Relaxed surfaces of Zr2Ge3 (Pmmn)

Miller indices refer to the conventional cell with roughly a = 3.8 Å, b = 3.8 Å, c = 12.6 Å. A slab's termination, or an adsorbate's site, needn't be the most stable one. Unless it was free, the lattice is the bulk crystal's, which may come from another functional.

A (001) slab (6 Ge and 4 Zr atoms), relaxed in r2SCAN with the first 3 atoms held:
10
Lattice="3.7926 0 0 0 3.8314 0 0 0 25.9513" pbc="T T F"
Zr 2.844 2.874 12.638
Ge 0.948 0.958 13.391
Ge 2.844 0.958 15.177
Ge 2.844 2.874 7.672
Zr 0.948 0.958 8.26
Ge 2.844 0.958 10.457
Ge 0.948 2.874 10.451
Zr 0.948 2.874 15.673
Zr 2.844 0.958 17.968
Ge 0.948 2.874 18.462

A (112) slab (30 Ge and 20 Zr atoms), relaxed in r2SCAN:
50
Lattice="5.3911 0 0 -0.0549 13.8317 0 0 0 26.205" pbc="T T F"
Ge 1.322 7.463 7.38
Ge 5.317 5.376 7.815
Zr 3.954 7.907 7.867
Zr 2.604 4.729 8.002
Ge 1.316 2.08 8.118
Ge 3.96 2.106 8.105
Ge 5.335 12.641 8.081
Ge 3.906 10.601 8.373
Zr 1.229 10.004 8.59
Zr 2.65 13.354 8.608
Ge 4.013 6.357 10.03
Zr 1.297 6.932 10.195
Zr 5.338 3.619 10.279
Ge 1.321 1.056 10.574
Ge 4.007 1.08 10.595
Ge 2.64 4.201 10.594
Ge 2.669 11.556 10.63
Zr 3.978 8.99 10.988
Zr 5.332 12.33 10.963
Ge 1.273 9.503 11.244
Ge 1.321 5.371 12.504
Zr 4.012 5.886 12.703
Zr 2.693 2.54 12.775
Ge -0.001 3.195 13.028
Ge 1.35 0.015 13.12
Ge 3.986 13.817 13.085
Ge 5.337 10.636 13.177
Zr 2.643 11.292 13.43
Zr 1.324 7.945 13.502
Ge 4.016 8.461 13.701
Ge 4.064 4.328 14.961
Zr 0.004 1.502 15.242
Zr 1.359 4.842 15.217
Ge 2.668 2.276 15.575
Ge 2.696 9.631 15.611
Ge 1.329 12.751 15.61
Ge 4.015 12.776 15.631
Zr -0.002 10.212 15.926
Zr 4.039 6.9 16.01
Ge 1.323 7.475 16.175
Zr 2.687 0.478 17.597
Zr 4.107 3.827 17.615
Ge 1.43 3.23 17.832
Ge 0.001 1.19 18.124
Ge 1.376 11.726 18.1
Ge 4.02 11.752 18.087
Zr 2.732 9.103 18.203
Zr 1.382 5.925 18.338
Ge 0.02 8.455 18.39
Ge 4.014 6.369 18.825

A (111) slab (48 Ge and 32 Zr atoms), relaxed in r2SCAN:
80
Lattice="5.3911 0 0 -0.0549 26.0401 0 0 0 25.5531" pbc="T T F"
Ge 3.937 0.373 7.765
Ge 1.234 0.622 7.829
Ge 0.027 10.279 8.089
Ge 2.69 23.418 8.111
Ge 4.061 18.215 8.333
Ge 1.419 5.076 8.35
Zr 2.714 10.937 8.548
Zr -0.006 24.156 8.534
Zr 4.063 5.594 8.748
Ge 3.983 8.314 8.704
Zr 1.299 18.739 8.769
Ge 1.252 21.48 8.855
Ge 0.02 3.06 9.081
Zr 1.311 7.801 9.079
Ge 2.661 16.238 9.085
Zr 3.968 20.925 9.117
Zr 2.725 2.438 9.363
Zr 5.33 15.6 9.416
Ge 1.3 13.05 9.9
Ge 4.016 13.046 9.962
Ge 1.343 26.009 10.31
Ge 4.032 26.008 10.288
Ge 2.713 9.737 10.87
Ge -0.007 22.806 10.914
Zr -0.004 10.545 10.975
Zr 2.673 23.584 11.043
Ge 4.102 4.503 11.184
Zr 1.371 5.106 11.21
Ge 1.344 17.563 11.17
Zr 4.015 18.153 11.191
Zr 4.035 7.266 11.622
Zr 1.315 20.312 11.647
Ge 1.31 7.806 11.774
Zr 2.661 14.917 11.839
Ge 4 20.847 11.818
Zr 0.034 1.882 11.932
Ge 2.711 2.552 12.108
Ge 5.358 15.569 12.073
Ge 1.326 12.517 12.593
Ge 4.01 12.463 12.586
Ge 1.342 25.427 12.96
Ge 4.049 25.482 12.967
Ge 0.012 9.352 13.445
Ge 2.701 22.375 13.48
Zr 2.689 10.022 13.621
Ge 4.059 17.097 13.735
Zr 0.007 23.027 13.715
Ge 1.413 4.098 13.779
Zr 4.079 4.638 13.931
Zr 1.353 17.632 13.906
Zr 1.352 6.798 14.343
Ge 4.012 7.401 14.369
Zr 4.045 19.791 14.362
Ge 1.324 20.381 14.383
Zr -0.004 14.36 14.51
Zr 2.727 1.359 14.579
Ge 2.675 15.138 14.639
Ge 0.01 2.167 14.683
Ge 1.325 11.935 15.243
Ge 4.028 11.936 15.266
Ge 4.043 24.898 15.592
Ge 1.368 24.894 15.653
Zr 2.729 22.344 16.137
Zr -0.002 9.466 16.191
Zr 4.091 17.019 16.436
Zr 1.412 4.103 16.474
Ge 2.702 8.844 16.472
Ge 0.007 21.706 16.468
Ge 1.416 16.465 16.698
Ge 4.131 3.59 16.849
Zr 4.051 6.31 16.805
Zr 1.369 19.205 16.784
Zr 0.009 0.967 17.005
Zr 2.675 13.788 17.019
Ge 1.304 6.828 17.203
Ge 3.999 19.729 17.22
Ge -0.022 14.526 17.442
Ge 2.696 1.625 17.464
Ge 1.489 11.282 17.724
Ge 4.177 11.531 17.788

A (011) slab (18 Ge and 12 Zr atoms), relaxed in r2SCAN:
30
Lattice="3.8314 0 0 0 13.2906 0 0 0 26.0412" pbc="T T F"
Ge 2.874 4.571 7.552
Zr 0.958 6.416 8.35
Ge 2.874 0.709 8.455
Ge 0.958 9.305 8.854
Zr 0.958 2.992 9.099
Zr 2.874 11.446 9.711
Ge 2.874 5.336 9.909
Ge 0.958 0.297 10.126
Zr 2.874 8.029 10.598
Ge 2.874 3.02 11.104
Ge 0.958 10.163 11.225
Zr 0.958 5.337 11.83
Ge 2.874 12.996 12.127
Ge 0.958 8.005 12.594
Zr 0.958 1.831 12.761
Zr 2.874 10.377 13.28
Ge 2.874 4.204 13.447
Ge 0.958 12.503 13.914
Zr 2.874 6.871 14.212
Ge 2.874 2.045 14.816
Ge 0.958 9.189 14.937
Zr 0.958 4.18 15.443
Ge 2.874 11.911 15.916
Ge 0.958 6.872 16.132
Zr 0.958 0.762 16.33
Zr 2.874 9.217 16.942
Ge 2.874 2.903 17.187
Ge 0.958 11.499 17.586
Zr 2.874 5.792 17.692
Ge 0.958 7.637 18.49

A (110) slab (24 Ge and 16 Zr atoms), relaxed in r2SCAN:
40
Lattice="5.3911 0 0 0 12.738 0 0 0 25.7816" pbc="T T F"
Ge 2.726 9.736 7.491
Zr 0.02 10.415 7.835
Ge 1.315 7.933 8.513
Ge 4.114 4.681 8.697
Zr 4.023 7.486 8.948
Ge 1.311 12.725 8.873
Ge 4.027 12.731 8.89
Zr 1.36 5.262 8.984
Ge 2.7 2.902 9.835
Zr 5.386 2.233 10.17
Zr 2.707 10.468 10.289
Ge 0.037 9.74 10.356
Zr 4.088 5.261 11.493
Zr 1.371 7.449 11.538
Ge 1.361 12.701 11.502
Ge 4.089 12.736 11.506
Ge 1.426 4.652 11.573
Ge 4.044 8.012 11.594
Zr 2.732 2.196 12.761
Ge 0.03 2.907 12.83
Ge 2.748 9.831 12.952
Zr 0.045 10.541 13.021
Ge 4.125 4.726 14.188
Zr 1.407 5.289 14.244
Ge 1.352 8.086 14.209
Ge 1.417 0.037 14.279
Ge 4.08 0.002 14.276
Zr 4.081 7.477 14.288
Ge 2.741 2.998 15.425
Zr 0.071 2.27 15.493
Zr 2.783 10.505 15.611
Ge 0.078 9.836 15.947
Zr 4.145 5.252 16.834
Zr 1.418 7.476 16.797
Ge 1.467 0.013 16.908
Ge 4.142 0.007 16.892
Ge 4.055 8.057 17.084
Ge 1.463 4.805 17.268
Zr 2.758 2.323 17.946
Ge 0.052 3.002 18.29

A (113) slab (30 Ge and 20 Zr atoms), relaxed in r2SCAN with the first 20 atoms held:
50
Lattice="5.3911 0 0 2.6132 15.0878 0 0 0 26.3474" pbc="T T F"
Zr 6.711 7.768 11.521
Ge 5.35 10.434 11.617
Ge 4.016 8.204 11.797
Zr 2.654 11.07 12.021
Zr 5.405 1.129 12.095
Ge 3.988 13.633 12.051
Ge 6.684 13.654 12.064
Ge 4.043 3.995 12.318
Ge 2.709 1.764 12.499
Zr 1.348 4.43 12.595
Zr 4.043 6.324 13.797
Ge 2.682 8.99 13.893
Ge 1.348 6.759 14.073
Zr 5.377 9.625 14.296
Ge 4.016 12.209 14.34
Ge 6.711 12.188 14.327
Zr 5.35 14.772 14.371
Ge 1.375 2.55 14.594
Ge 5.432 0.32 14.774
Zr 4.071 2.986 14.87
Ge 2.112 2.552 7.037
Ge 4.27 1.589 7.631
Ge 2.648 4.972 7.62
Ge 4.074 7.037 7.623
Zr 5.32 4.216 7.718
Zr 1.297 7.294 8.228
Ge 2.687 11.887 9.225
Zr 3.957 9.224 9.3
Ge 6.637 9.838 9.267
Ge 6.671 15.05 9.554
Zr 5.386 12.489 9.821
Ge 4.005 15.053 9.839
Zr 2.637 2.662 9.898
Ge 1.323 5.366 10.07
Ge 5.335 3.12 10.171
Zr 4 5.885 10.304
Zr 1.384 4.876 16.09
Ge 4.078 5.387 16.302
Ge 5.421 7.782 16.363
Zr 2.726 8.139 16.474
Zr 2.641 13.366 16.552
Ge 4.034 10.759 16.703
Ge 6.76 10.781 16.665
Ge 4.145 0.937 17.13
Zr 1.437 1.521 17.082
Ge 5.344 13.956 17.169
Zr 4.121 3.481 18.18
Ge 2.762 5.981 18.648
Zr 5.472 6.311 18.587
Ge 1.363 3.738 18.739
